Relaxed structures: amorphous Si84Al16 oxynitride with 59% N

A learned potential made each cell by melting and quenching, and DFT then relaxed it at 0 K.

A cell of the glass, with its volume free (Al6N34O24Si33), relaxed in r2SCAN+rVV10:
97
Lattice="10.3693 0 0 0 10.3693 0 0 0 10.3693" pbc="T T T"
Al 4.539 2.101 0.154
N 4.073 4.185 0.297
N 9.075 3.163 0.43
Si 0.135 2.114 0.506
N 7.026 4.738 0.51
O 1.565 2.891 0.705
O 9.237 9.009 0.739
Si 8.583 0.137 0.948
N 5.27 6.691 0.966
Si 6.465 7.908 1.007
Si 5.452 5.028 1.055
Si 2.524 4.125 1.248
Si 4.01 7.777 1.268
N 5.188 9.073 1.42
Si 8.293 4.214 1.546
N 9.888 0.967 1.646
N 1.452 5.45 1.561
O 4.831 1.473 1.712
O 7.259 0.191 1.848
Si 5.638 0.199 2.232
O 7.494 7.715 2.259
N 9.122 5.577 2.362
O 5.315 4.73 2.622
O 3.21 7.488 2.668
N 2.986 3.636 2.794
Si 0.341 5.11 2.8
O 1.652 1.26 3.05
N 7.696 3.491 3.084
Si 0.136 0.668 3.154
O 0.35 3.485 3.167
Si 8.181 6.69 3.328
Si 1.788 2.746 3.584
O 0.514 9.537 3.63
Si 6.389 4.394 3.781
N 5.509 0.353 3.927
Si 3.734 3.93 4.282
O 0.641 5.6 4.327
N 6.891 5.987 4.293
Si 3.287 7.165 4.272
N 9.594 1.381 4.39
Si 8.507 2.744 4.399
N 9.104 7.427 4.606
N 5.325 3.378 4.67
N 3.357 5.539 4.873
Si 5.769 1.718 4.96
N 1.828 7.781 4.975
N 4.685 7.931 4.995
Si 1.473 9.444 4.956
N 2.61 2.852 5.09
Si 0.325 6.951 5.107
Al 4.497 9.78 5.059
N 7.381 1.791 5.348
N 2.793 10.368 5.306
Si 6.003 6.896 5.49
O 8.96 3.778 5.614
Si 8.712 0.803 5.777
O 8.288 9.639 5.89
Si 3.01 1.516 6.092
Si 8.526 8.065 6.12
O 4.713 1.216 6.181
O 0.449 9.666 6.211
O 5.38 5.702 6.4
Si 3.785 5.645 6.523
N 6.97 7.654 6.748
N 10.221 7.233 6.842
N 9.384 1.509 7.195
Si 9.113 3.277 7.202
O 3.476 4.382 7.508
N 2.253 1.888 7.561
O 3.19 6.8 7.618
Si 0.573 8.781 7.576
N 0.061 4.343 7.708
Al 1.786 3.712 7.972
O 8.245 5.944 8.147
Si 9.852 5.919 8.119
N 7.796 3.367 8.283
N 2.095 9.317 8.297
Si 6.278 7.528 8.4
N 9.551 9.246 8.435
O 4.911 8.482 8.456
Si 9.522 0.602 8.637
Si 3.312 8.152 8.665
Si 2.128 0.761 8.839
O 5.621 5.957 8.792
Al 7.14 4.916 9.001
Al 3.778 5.375 9.156
O 2.01 5.006 9.33
N 0.559 1.139 9.486
N 10.207 6.875 9.534
Si 7.7 2.444 9.708
Si 9.049 8.173 9.729
N 8.269 0.823 9.762
O 3.394 0.988 9.799
N 7.289 7.934 9.777
O 6.118 2.351 9.935
N 2.998 7.411 10.207
Al 1.375 6.358 10.365

A cell of the glass, with its volume free (Al7N35O24Si33), relaxed in r2SCAN+rVV10:
99
Lattice="10.5465 0 0 0 10.5465 0 0 0 10.5465" pbc="T T T"
Si 2.352 1.11 0.39
O 0.732 1.233 0.491
N 9.808 3.521 0.459
N 8.961 8.194 0.596
O 5.054 3.219 0.787
N 7.853 5.449 1.019
Si 4.341 4.65 1.194
O 5.8 0.821 1.311
O 3.021 7.971 1.322
Si 7.029 10.357 1.338
O 0.491 6.687 1.402
Si 4.944 2.045 1.849
O 8.356 0.55 1.904
N 3.261 1.473 1.888
O 2.903 4.338 1.851
Si 10.011 3.464 2.209
Si 8.647 8.433 2.237
O 5.166 5.344 2.406
N 7.013 9.014 2.391
O 0.8 2.761 2.628
O 10.14 9.003 2.64
Si 8.216 5.507 2.724
Al 2.444 2.95 2.818
O 8.773 2.721 2.923
Si 0.171 6.428 2.921
Si 2.637 8.096 2.879
N 9.84 4.981 2.95
N 2.115 9.747 3.211
Si 3.212 0.48 3.44
Si 8.599 1.203 3.443
N 5.296 2.765 3.391
N 8.688 7.109 3.446
O 4.14 7.869 3.576
Al 5.638 8.926 3.592
Si 5.581 4.477 3.735
N 4.809 0.039 3.844
O 7.173 4.86 3.777
N 1.462 7.086 3.834
Si 0.478 9.773 3.761
N 9.935 0.458 4.218
N 2.734 1.848 4.382
Si 5.66 1.43 4.492
N 7.339 1.159 4.572
O 6.255 7.638 4.776
Si 7.95 7.57 5.024
N 4.702 5.126 5.079
Al 4.421 6.984 5.153
N 0.525 9.111 5.38
Si 1.404 7.621 5.632
Si 1.862 2.205 5.724
N 8.249 9.176 5.669
Si 9.694 10.139 5.729
N 0.389 2.755 5.775
O 3.007 7.68 5.916
N 5.427 1.738 6.133
Al 7.256 1.282 6.44
O 6.81 4.644 6.513
N 8.32 6.893 6.617
Si 5.236 4.846 6.678
N 0.694 6.663 6.854
N 9.515 0.685 7.021
Si 9.934 2.728 7.103
N 9.455 4.47 7.145
O 2.715 2.264 7.201
Si 7.764 8.462 7.206
O 8.141 2.594 7.291
Si 9.714 6.104 7.346
Si 4.497 2.055 7.47
N 6.108 8.664 7.496
Si 7.87 4.196 7.621
N 4.733 6.16 7.716
N 4.744 3.684 7.878
O 7.089 0.45 8.035
Si 8.687 0.173 8.427
Si 5.361 7.554 8.534
O 4.559 0.913 8.57
N 0.334 2.596 8.614
Al 1.381 6.318 8.571
N 8.701 8.993 8.56
Si 1.944 3.098 8.672
Al 5.547 10.039 8.706
N 2.376 4.742 8.778
Si 4.076 4.97 8.821
N 9.974 6.063 9.249
N 7.583 4.526 9.267
N 4.369 8.611 9.392
N 6.739 7.15 9.593
N 1.6 7.788 9.599
O 9.043 1.048 9.741
O 2.714 2.308 9.873
Si 7.831 8.401 9.942
Si 10.233 2.094 10.13
Si 9.015 4.877 10.242
N 4.833 5.428 10.307
Si 6.633 5.605 10.281
Si 2.929 8.569 10.276
O 6.9 9.78 10.326
Al 0.013 7.466 10.472
O 2.668 10.171 10.543

A cell of the glass, with its volume free (Al6N36O25Si35), relaxed in r2SCAN+rVV10:
102
Lattice="10.381 0 0 0 10.381 0 0 0 10.381" pbc="T T T"
N 8.822 1.389 0.03
N 8.762 7.019 0
N 5.874 5.503 0.126
O 0.434 3.574 0.181
Si 1.839 3.968 0.88
Si 4.311 5.458 0.955
O 5.417 8.792 0.992
N 6.703 3.087 1.19
O 8.958 4.927 1.547
Si 9.429 6.52 1.509
N 3.541 6.982 1.521
Al 0.618 9.192 1.521
O 4.536 1.083 1.584
N 0.561 7.332 1.617
Si 8.692 0.94 1.696
N 2.413 2.734 1.949
Si 5.958 1.798 2.057
Si 8.057 3.746 2.137
O 9.681 10.129 2.123
Si 4.859 7.825 2.195
O 2.216 10.098 2.247
N 7.124 0.564 2.294
Si 3.064 1.251 2.314
N 1.693 5.011 2.275
Si 1.968 6.683 2.275
N 9.041 2.425 2.516
N 4.427 4.587 2.49
O 5.891 6.811 2.902
O 8.756 6.911 2.906
Si 2.912 4.051 3.05
O 4.415 8.782 3.517
O 5.683 2.406 3.555
O 7.401 4.302 3.638
Al 5.673 5.232 3.682
N 2.061 7.43 3.845
Al 2.692 9.168 3.775
Si 7.241 0.072 3.945
O 0.631 1.528 3.864
N 3.361 1.426 4.018
Si 9.535 2.154 4.107
N 7.345 8.775 4.098
Si 8.408 7.505 4.334
N 8.313 1.146 4.847
Si 4.918 1.604 4.766
N 2.646 4.084 4.763
Si 1.877 1.312 4.881
N 9.752 3.733 4.905
Al 5.679 8.803 4.868
N 5.827 0.224 4.973
Si 8.218 4.562 5.155
Si 1.077 7.3 5.176
N 9.89 7.996 5.155
N 1.973 10.046 5.203
N 7.825 6.19 5.321
Si 1.039 3.962 5.486
N 5.202 5.174 5.484
O 0.932 5.734 5.945
Si 3.977 4.141 5.994
N 1.358 2.349 6.174
N 4.866 2.563 6.203
O 5.408 7.748 6.273
Si 8.153 0.484 6.46
Al 6.379 6.221 6.476
O 7.496 3.69 6.555
O 1.764 7.916 6.553
Si 9.48 8.803 6.624
N 7.753 9.166 6.691
Si 2.255 9.487 6.729
N 9.806 0.123 6.779
O 3.802 9.342 7.094
Si 0.531 1.321 7.308
Si 6.205 2.642 7.298
O 3.201 4.41 7.405
O 9.525 5.074 7.358
Si 0.233 6.192 7.583
N 7.344 1.374 7.733
Si 4.494 8.005 7.672
N 1.722 0.209 7.899
N 9.915 7.737 7.899
Al 8.808 3.702 8.043
N 7.03 6.833 8.163
Si 7.188 8.512 8.162
N 10.092 2.404 8.299
N 3.875 6.791 8.48
O 1.344 5.774 8.636
Si 2.964 5.443 8.691
O 5.577 8.939 8.682
O 5.668 3.181 8.757
N 8.164 9.366 9.292
Si 7.67 0.627 9.362
N 7.878 4.417 9.401
Si 9.589 8.342 9.508
Si 1.812 10.237 9.541
Si 7.424 6.068 9.642
Si 10.339 2.144 9.941
O 3.426 9.96 9.927
O 6.129 0.596 10.004
Si 6.419 3.907 10.068
N 0.613 9.155 10.064
Si 5.034 9.76 10.138
O 1.308 1.245 10.275
N 3.112 4.685 10.27

A cell of the glass, with its volume free (Al7N35O24Si33), relaxed in r2SCAN+rVV10:
99
Lattice="10.4737 0 0 0 10.4737 0 0 0 10.4737" pbc="T T T"
Si 10.024 6.168 0.128
N 9.442 7.811 0.065
O 7.392 9.809 0.19
N 4.783 9.522 0.419
Si 9.464 1.768 0.479
Si 10.243 9.322 0.452
O 5.774 5.392 0.849
N 1.455 9.028 0.825
N 2.33 4.384 0.936
O 10.096 4.933 1.201
N 7.931 1.626 1.32
Si 0.743 3.829 1.63
N 0.222 2.148 1.705
Si 7.781 10.409 1.663
N 9.437 9.966 1.896
Si 4.825 10.003 2.124
O 4.379 1.092 2.244
Al 7.422 2.987 2.349
Si 2.907 4.675 2.513
Si 5.67 5.176 2.493
Si 1.933 8.914 2.47
Si 10.455 0.666 2.699
N 5.705 3.44 2.703
N 3.655 8.934 2.695
N 6.487 9.829 2.763
N 4.103 5.816 2.947
N 1.914 7.316 3.09
N 1.175 4.639 3.156
O 9.77 6.695 3.231
Si 4.511 2.357 3.304
N 7.109 5.527 3.326
N 1.225 10.17 3.348
O 8.755 3.376 3.399
N 3.064 3.265 3.506
Si 3.715 7.448 3.646
Si 0.8 6.277 3.708
Si 8.338 6.483 3.935
O 5.349 7.7 4.027
N 9.703 0.859 4.242
Si 6.404 8.865 4.226
Si 9.282 2.427 4.634
O 7.799 7.991 4.558
O 4.919 1.766 4.73
Si 1.822 3.854 4.661
Si 0.409 10.132 4.881
Al 7.298 4.392 5.013
N 0.268 3.136 5.328
N 1.281 5.595 5.338
O 3.184 7.663 5.253
N 8.627 5.731 5.473
N 10.42 8.7 5.534
O 6.152 9.647 5.645
N 8.026 2.796 5.671
O 1.442 0.647 5.823
O 5.895 4.603 5.991
Al 10.118 4.849 6.134
N 2.582 3.186 6.18
Si 2.395 6.657 6.241
Al 4.338 2.122 6.299
Al 7.914 7.276 6.35
Si 1.194 2.178 6.502
O 3.887 0.351 6.84
O 6.246 7.07 6.781
N 3.644 5.691 6.878
Si 5.367 5.741 7.01
Si 5.514 10.314 6.969
Si 7.786 2.038 7.138
N 6.2 1.377 7.198
Si 0.056 8.346 7.169
O 1.356 7.259 7.338
O 9.012 1.02 7.498
Si 3.202 4.166 7.543
Al 2.187 0.086 7.652
O 9.78 4.202 7.669
N 8.924 7.803 7.753
N 4.424 3.108 7.851
N 1.144 1.695 8.086
N 0.647 9.614 8.082
Si 10.326 0.597 8.437
Si 5.796 2.497 8.534
N 7.389 3.139 8.465
N 5.548 9.654 8.523
O 5.561 5.357 8.632
O 2.274 4.542 8.795
Si 8.781 4.059 8.929
O 3.018 10.136 9.226
Si 8.337 7.256 9.29
Si 4.538 0.149 9.566
N 8.715 5.606 9.618
O 5.184 1.607 9.81
N 6.648 7.423 9.788
Si 6.218 9.006 9.946
O 9.528 3.048 9.974
Si 5.381 6.245 9.983
N 9.909 0.372 10.057
Si 2.442 5.519 10.091
O 1.065 6.366 10.084
N 3.69 6.772 10.116
Al 2.995 8.553 10.379

A cell of the glass, with its volume free (Al6N34O24Si33), relaxed in r2SCAN+rVV10:
97
Lattice="10.252 0 0 0 10.252 0 0 0 10.252" pbc="T T T"
N 5.546 6.764 0.254
Si 4.449 8.02 0.339
O 3.432 3.608 0.394
N 9.939 3.782 0.668
Si 8.844 5.117 0.777
O 2.084 1.633 0.875
N 2.76 8.145 0.887
O 5.327 2.046 1.038
N 7.921 2.118 1.041
Al 5.727 5.171 0.959
N 8.212 8.56 0.952
Si 6.738 9.511 1.027
O 5.207 9.052 1.318
Si 2.672 2.921 1.706
Si 9.384 2.606 1.8
O 7.396 4.849 1.798
N 9.741 6.258 1.759
O 10.172 1.206 1.987
Si 6.567 1.767 2.008
O 4.562 5.157 2.22
Si 9.18 7.864 2.233
N 6.866 0.179 2.429
N 1.909 4.282 2.456
Si 2.233 8.284 2.561
N 0.459 8.771 2.574
Si 0.793 5.562 2.677
O 3.61 2.325 2.911
Si 0.043 0.121 3.177
Si 3.301 5.203 3.183
N 2.175 6.638 3.238
N 6.264 2.868 3.267
N 9.119 3.376 3.338
Si 7.518 4 3.32
N 7.985 7.973 3.483
N 3.243 9.122 3.827
Si 7.428 9.592 3.773
Si 4.68 2.905 4.03
O 1.272 0.633 4.082
N 8.91 0.179 4.177
O 5.249 7.195 4.214
O 0.196 5.59 4.267
Al 6.928 6.838 4.409
N 7.127 5.05 4.529
N 3.853 4.35 4.575
Si 4.644 8.579 4.747
Al 10.189 3.877 4.875
N 6.063 9.623 4.884
Si 2.134 9.833 4.996
Al 1.307 6.866 5.059
O 4.971 1.89 5.275
O 1.215 8.568 5.411
N 1.475 3.201 5.7
Si 8.904 0.345 5.865
Si 6.008 0.785 5.871
Si 2.854 4.277 6.023
O 7.559 1.277 6.074
Si 7.745 4.957 6.061
O 2.562 0.618 6.219
O 9.116 4.194 6.231
N 2.149 5.818 6.247
O 7.751 6.646 6.217
O 4.021 8.381 6.277
O 8.645 9.073 6.345
Si 1.451 1.804 6.602
N 10.248 0.858 6.742
O 10.206 6.987 7.048
Si 8.731 7.676 7.095
O 5.544 0.361 7.325
N 3.788 3.808 7.333
O 6.764 4.355 7.284
Si 1.306 6.17 7.683
N 5.219 6.393 7.801
Si 4.005 7.635 7.756
Si 5.009 4.726 7.853
Si 0.316 0.53 8.412
N 2.404 7.281 8.446
N 1.253 2.068 8.496
O 0.72 4.963 8.551
N 8.016 7.924 8.575
N 8.449 2.658 8.727
Si 5.178 0.077 8.846
Si 7.385 3.936 8.862
N 4.509 8.766 8.997
Al 0.026 3.474 9.084
Al 6.655 6.804 9.067
N 1.689 9.962 9.113
N 4.04 1.335 9.22
N 9.247 0.145 9.367
N 5.697 3.939 9.43
Si 2.393 1.195 9.566
N 7.952 5.363 9.578
Si 8.025 1.32 9.73
Si 1.795 8.344 9.671
Si 8.99 8.708 9.705
N 6.633 0.231 9.806
O 0.202 7.969 9.823
Si 4.635 2.71 10.015
